Relaxed structures: Cmcm La3TaO7(001) on Fd-3m La2Hf2O7(110)

2 cells of La3TaO7(001) on 1 of La2Hf2O7(110), with [010] along [1-10]; the film is strained by +0.8% and −3.9% in the plane and +1.7% along its normal. The learned potential PET-MAD placed the film on the substrate, for up to three pairs of terminations. DFT then relaxed up to 6 Å on each side of the interface, with the rest of the substrate held and the rest of the film rigid, and the same atoms of each slab alone.

The strained slab of Cmcm La3TaO7(001) alone (30 La, 70 O and 10 Ta atoms), relaxed in r2SCAN+rVV10:
110
Lattice="7.5917 0 0 0 10.7363 0 0 0 32" pbc="T T F"
O 7.359 6.866 6.837
O 4.2 8.296 7.103
O 0.532 0.657 7.314
O 0.856 3.399 7.324
O 4.41 5.789 7.372
La 2.242 7.029 7.352
O 3.465 0.569 7.459
La 5.614 1.832 7.522
Ta 1.977 1.892 7.648
Ta 5.716 7.18 7.647
O 3.603 3.07 7.669
O 6.162 8.74 8.684
O 2.029 8.511 9.142
La 4.067 9.746 9.158
O 2.132 5.812 9.337
O 5.82 0.579 9.406
O 5.977 3.186 9.353
La 4.124 4.584 9.419
O 5.886 6.334 9.447
La 0.272 10.066 9.382
O 1.641 1.86 9.491
La 0.307 4.375 9.457
O 3.246 0.285 11.193
O 3.466 3.036 11.226
O 7.375 8.445 11.242
O 7.543 5.843 11.334
O 4.485 8.372 11.344
La 5.887 1.801 11.434
Ta 5.917 7.075 11.361
La 1.969 7.194 11.37
Ta 2 1.756 11.475
O 0.485 0.467 11.606
O 0.559 3.125 11.601
O 4.624 5.666 11.714
O 5.695 0.371 13.393
O 2.514 1.773 13.393
O 5.69 3.154 13.393
La 3.633 4.206 13.392
La 7.425 4.695 13.393
O 1.899 5.739 13.393
O 6.31 7.141 13.393
O 1.894 8.522 13.393
La 7.429 9.574 13.392
La 3.629 10.063 13.393
O 0.669 0.407 15.118
O 0.638 3.112 15.124
O 4.465 5.775 15.118
O 4.434 8.481 15.124
Ta 2.071 1.768 15.361
La 5.866 1.766 15.365
La 2.07 7.134 15.365
Ta 5.867 7.136 15.361
O 3.506 0.426 15.605
O 3.469 3.131 15.611
O 7.302 5.795 15.605
O 7.265 8.499 15.611
O 6.047 0.378 17.336
O 1.632 1.766 17.335
O 6.038 3.16 17.334
La 0.518 4.205 17.335
La 4.309 4.698 17.336
O 2.251 5.746 17.336
O 5.427 7.134 17.335
O 2.243 8.528 17.334
La 4.314 9.573 17.335
La 0.514 10.067 17.336
O 3.506 0.424 19.065
O 3.469 3.132 19.057
O 7.302 5.792 19.065
O 7.265 8.5 19.057
Ta 2.072 1.767 19.304
La 5.868 1.767 19.305
La 2.072 7.135 19.305
Ta 5.868 7.135 19.304
O 0.638 3.11 19.548
O 4.434 8.478 19.548
O 0.672 0.406 19.554
O 4.468 5.774 19.554
La 3.611 4.212 21.25
La 7.405 4.692 21.245
La 7.406 9.58 21.25
La 3.609 10.06 21.245
O 5.681 0.384 21.274
O 2.54 1.772 21.259
O 5.679 3.149 21.277
O 1.885 5.752 21.274
O 6.336 7.14 21.259
O 1.883 8.517 21.277
O 0.748 0.372 22.96
O 0.751 3.166 22.958
O 4.544 5.741 22.96
O 4.547 8.534 22.958
Ta 2.118 1.769 23.277
La 5.698 1.764 23.297
La 1.902 7.132 23.297
Ta 5.914 7.137 23.277
O 3.557 0.415 23.495
O 3.558 3.119 23.496
O 7.352 5.783 23.495
O 7.354 8.487 23.496
O 5.997 0.176 25.104
O 1.574 1.771 25.14
O 5.995 3.359 25.102
La 0.519 4.041 25.087
La 4.314 4.858 25.087
O 2.201 5.544 25.104
O 5.37 7.139 25.14
O 2.2 8.727 25.102
La 4.315 9.409 25.087
La 0.519 10.226 25.087

The interface (20 Hf, 50 La, 140 O and 10 Ta atoms), relaxed in r2SCAN+rVV10:
220
Lattice="7.5917 0 0 0 10.7363 0 0 0 53.76" pbc="T T F"
O 1.687 8.109 7.308
O 5.905 8.106 7.313
La 3.79 9.571 7.518
Hf 7.59 9.229 7.652
O 1.476 0.012 7.869
O 6.118 0.011 7.867
O 3.797 0.723 9.146
La 1.924 6.697 9.28
La 5.668 6.697 9.278
O 3.793 8.301 9.335
O 0 2.124 9.4
O 3.796 5.185 9.389
O 0.001 5.505 9.417
Hf 1.805 1.203 9.47
Hf 5.788 1.2 9.47
O 0.002 8.545 9.464
O 2.256 2.701 10.835
O 5.335 2.703 10.832
O 1.581 10.7 10.971
O 6.01 10.699 10.973
La 7.59 4.045 11.134
Hf 3.795 4.097 11.16
Hf 0 9.323 11.361
La 3.795 9.255 11.376
O 1.579 8.074 11.648
O 6.014 8.072 11.645
O 2.236 5.364 11.657
O 5.355 5.362 11.659
O 3.796 0 13.181
La 1.898 1.342 13.181
La 5.694 1.342 13.181
O 0 2.684 13.181
O 3.796 3.165 13.181
O 0 5.849 13.181
Hf 1.898 6.71 13.181
Hf 5.694 6.71 13.181
O 3.796 7.572 13.181
O 0 10.256 13.181
O 2.238 5.368 14.739
O 5.354 5.368 14.739
O 1.558 8.052 14.739
O 6.034 8.052 14.739
La 0 4.026 15.079
Hf 3.796 4.026 15.079
Hf 0 9.394 15.079
La 3.796 9.394 15.079
O 1.558 0 15.418
O 6.034 0 15.418
O 2.238 2.684 15.418
O 5.354 2.684 15.418
O 3.796 0.481 16.977
Hf 1.898 1.342 16.977
Hf 5.694 1.342 16.977
O 0 2.203 16.977
O 3.796 4.887 16.977
O 0 5.368 16.977
La 1.898 6.71 16.977
La 5.694 6.71 16.977
O 3.796 8.052 16.977
O 0 8.533 16.977
O 1.558 0 18.535
O 6.034 0 18.535
O 2.238 2.684 18.535
O 5.354 2.684 18.535
La 0 4.026 18.875
Hf 3.796 4.026 18.875
Hf 0 9.394 18.875
La 3.796 9.394 18.875
O 2.238 5.368 19.214
O 5.354 5.368 19.214
O 1.558 8.052 19.214
O 6.034 8.052 19.214
O 3.796 0.04 20.744
O -0.001 5.866 20.719
La 1.922 1.424 20.759
La 5.665 1.429 20.759
O 7.591 2.724 20.818
O 3.791 3.18 20.814
Hf 1.883 6.657 20.756
Hf 5.71 6.658 20.756
O 3.797 7.561 20.77
O 0.003 10.319 20.781
O 2.227 5.342 22.299
O 5.349 5.339 22.291
O 6.059 8.048 22.291
O 1.535 8.053 22.275
La 3.793 9.251 22.532
Hf 0.003 9.357 22.608
La 7.591 3.98 22.902
Hf 3.789 4.101 22.856
O 1.662 10.691 23.02
O 5.932 10.685 23.022
O 5.357 2.709 23.146
O 2.233 2.702 23.16
Hf 1.833 1.2 24.52
Hf 5.751 1.207 24.512
O 7.587 5.513 24.528
La 1.888 6.777 24.508
La 5.671 6.762 24.497
O 3.769 8.274 24.544
O 0.065 8.686 24.509
O 0 2.081 24.619
O 3.781 5.206 24.568
O 3.793 1.034 25.025
O 6.136 0.071 26.196
O 1.499 0.087 26.262
O 5.979 7.975 26.506
Hf 0.05 9.288 26.461
O 1.623 7.946 26.686
La 3.8 9.449 26.663
O 3.922 0.192 28.493
La 2.233 1.808 28.533
O 7.242 9.464 28.523
La 6.087 1.085 28.593
O 3.307 4.074 28.585
La 2.236 6.401 28.58
O 3.933 8.051 28.578
O 0.17 2.542 28.665
O 0.193 5.592 28.74
La 6.067 7.037 28.697
O 1.499 0.076 30.235
O 5.278 2.71 30.247
O 5.288 5.403 30.284
O 1.485 8.098 30.257
Ta 3.813 4.064 30.442
La 7.484 4.059 30.488
Ta 0.079 9.46 30.499
La 3.711 9.465 30.525
O 6.235 0.072 30.716
O 2.458 2.675 30.753
O 2.508 5.477 30.81
O 6.257 8.103 30.783
O 3.648 0.099 32.484
La 1.586 1.169 32.493
La 5.368 1.651 32.494
O 7.44 2.673 32.5
O 4.283 4.053 32.498
O 7.426 5.467 32.492
La 5.349 6.494 32.498
La 1.569 6.987 32.492
O 3.639 8.068 32.467
O 0.496 9.473 32.47
O 6.185 0.051 34.212
O 2.419 2.714 34.206
O 2.389 5.42 34.212
O 6.215 8.082 34.206
Ta 3.822 4.075 34.449
Ta 0.026 9.444 34.449
La 0.025 4.073 34.453
La 3.82 9.441 34.453
O 1.424 0.07 34.698
O 5.257 2.733 34.693
O 5.22 5.438 34.698
O 1.461 8.101 34.693
O 3.993 0.099 36.422
La 6.064 1.144 36.423
La 2.264 1.637 36.423
O 0.205 2.685 36.423
O 3.382 4.073 36.423
O 0.197 5.467 36.422
La 2.268 6.512 36.423
La 6.06 7.005 36.423
O 4.001 8.053 36.423
O 7.178 9.441 36.423
O 1.424 0.07 38.144
O 5.22 5.439 38.144
O 5.257 2.731 38.152
O 1.461 8.099 38.152
La 0.026 4.074 38.393
Ta 3.822 4.074 38.391
Ta 0.026 9.442 38.391
La 3.822 9.442 38.393
O 6.184 0.049 38.635
O 2.422 2.713 38.641
O 2.388 5.417 38.635
O 6.218 8.081 38.641
O 3.644 0.093 40.364
La 1.587 1.145 40.363
La 5.38 1.634 40.364
O 7.445 2.678 40.364
O 4.265 4.08 40.364
O 7.44 5.461 40.364
La 5.383 6.513 40.363
La 1.584 7.002 40.364
O 3.65 8.046 40.364
O 0.469 9.448 40.364
O 6.161 0.054 42.105
O 2.363 2.728 42.101
O 2.365 5.423 42.105
O 6.159 8.096 42.101
La 0.018 4.072 42.342
Ta 3.794 4.075 42.277
La 3.814 9.44 42.342
Ta 7.59 9.443 42.277
O 1.418 0.049 42.566
O 5.212 2.725 42.566
O 5.214 5.418 42.566
O 1.416 8.093 42.566
O 3.385 4.07 44.254
O 7.181 9.439 44.254
O 3.932 0.06 44.375
La 5.964 1.181 44.433
La 2.164 1.6 44.42
O 0.139 2.729 44.381
O 0.136 5.428 44.375
La 2.168 6.55 44.433
La 5.96 6.968 44.42
O 3.935 8.097 44.381
O 5.424 2.806 46.088
Ta 3.842 4.066 46.08
O 5.396 5.348 46.076
O 1.628 8.174 46.088
Ta 0.046 9.434 46.08
O 1.6 10.717 46.076
La 7.369 4.088 46.22
La 3.573 9.456 46.22
O 6.372 0.033 46.499
O 2.636 2.684 46.498
O 2.576 5.401 46.499
O 6.431 8.052 46.498

The strained slab of Cmcm La3TaO7(001) alone (30 La, 70 O and 10 Ta atoms), relaxed in r2SCAN+rVV10:
110
Lattice="7.5917 0 0 0 10.7363 0 0 0 32" pbc="T T F"
O 3.941 0.278 7.063
La 6.077 0.961 7.127
La 2.28 1.799 7.119
O 0.146 2.487 7.062
O 3.309 4.065 7.059
O 0.146 5.645 7.064
La 2.282 6.331 7.128
La 6.076 7.166 7.12
O 3.943 7.856 7.064
O 7.105 9.432 7.058
O 1.5 0.054 8.691
O 5.299 2.708 8.697
O 5.297 5.42 8.691
O 1.504 8.077 8.697
Ta 3.864 4.064 8.919
La 7.443 4.064 8.891
Ta 0.068 9.432 8.919
La 3.648 9.433 8.891
O 2.497 2.672 9.249
O 6.294 8.038 9.25
O 6.288 0.083 9.254
O 2.495 5.454 9.255
O 3.631 0.079 10.908
La 1.559 1.136 10.945
O 7.429 2.677 10.908
O 4.299 4.067 10.936
O 7.427 5.447 10.908
La 5.355 6.503 10.945
O 3.633 8.046 10.908
O 0.502 9.436 10.936
La 5.353 1.623 10.951
La 1.557 6.992 10.95
O 2.418 2.703 12.649
O 6.214 8.071 12.649
O 6.183 0.04 12.655
O 2.387 5.409 12.655
La 0.023 4.062 12.896
Ta 3.82 4.064 12.892
Ta 0.024 9.432 12.892
La 3.819 9.43 12.896
O 1.422 0.059 13.141
O 5.255 2.722 13.136
O 5.218 5.427 13.141
O 1.459 8.09 13.136
O 3.991 0.088 14.865
La 6.062 1.133 14.866
La 2.262 1.626 14.866
O 0.204 2.674 14.866
O 3.38 4.062 14.866
O 0.196 5.456 14.865
La 2.266 6.501 14.866
La 6.058 6.994 14.866
O 3.999 8.042 14.866
O 7.176 9.43 14.866
O 1.422 0.059 16.587
O 5.255 2.72 16.595
O 5.218 5.428 16.587
O 1.459 8.088 16.595
La 0.025 4.063 16.836
Ta 3.821 4.063 16.834
Ta 0.025 9.431 16.834
La 3.821 9.431 16.836
O 6.182 0.038 17.078
O 2.42 2.701 17.084
O 2.386 5.406 17.078
O 6.216 8.07 17.084
O 3.643 0.082 18.807
La 1.586 1.134 18.806
La 5.378 1.623 18.807
O 7.444 2.667 18.807
O 4.263 4.069 18.807
O 7.438 5.45 18.807
La 5.382 6.502 18.806
La 1.582 6.991 18.807
O 3.648 8.035 18.807
O 0.467 9.437 18.807
O 6.16 0.043 20.549
O 2.361 2.716 20.544
O 2.364 5.411 20.549
O 6.157 8.085 20.544
Ta 3.792 4.064 20.72
Ta 7.588 9.432 20.72
La 0.017 4.06 20.785
La 3.812 9.429 20.785
O 1.417 0.038 21.009
O 5.21 2.714 21.009
O 5.213 5.406 21.009
O 1.414 8.082 21.009
O 3.383 4.059 22.697
O 7.179 9.428 22.697
O 3.931 0.049 22.818
O 0.138 2.718 22.824
O 0.135 5.417 22.818
O 3.934 8.086 22.824
La 5.963 1.17 22.877
La 2.163 1.589 22.863
La 2.167 6.538 22.877
La 5.959 6.957 22.863
O 5.422 2.795 24.531
Ta 3.84 4.055 24.523
O 5.394 5.337 24.519
O 1.627 8.163 24.531
Ta 0.044 9.423 24.523
O 1.598 10.705 24.519
La 7.368 4.077 24.664
La 3.572 9.445 24.664
O 6.37 0.022 24.942
O 2.634 2.673 24.941
O 2.575 5.39 24.942
O 6.43 8.041 24.941
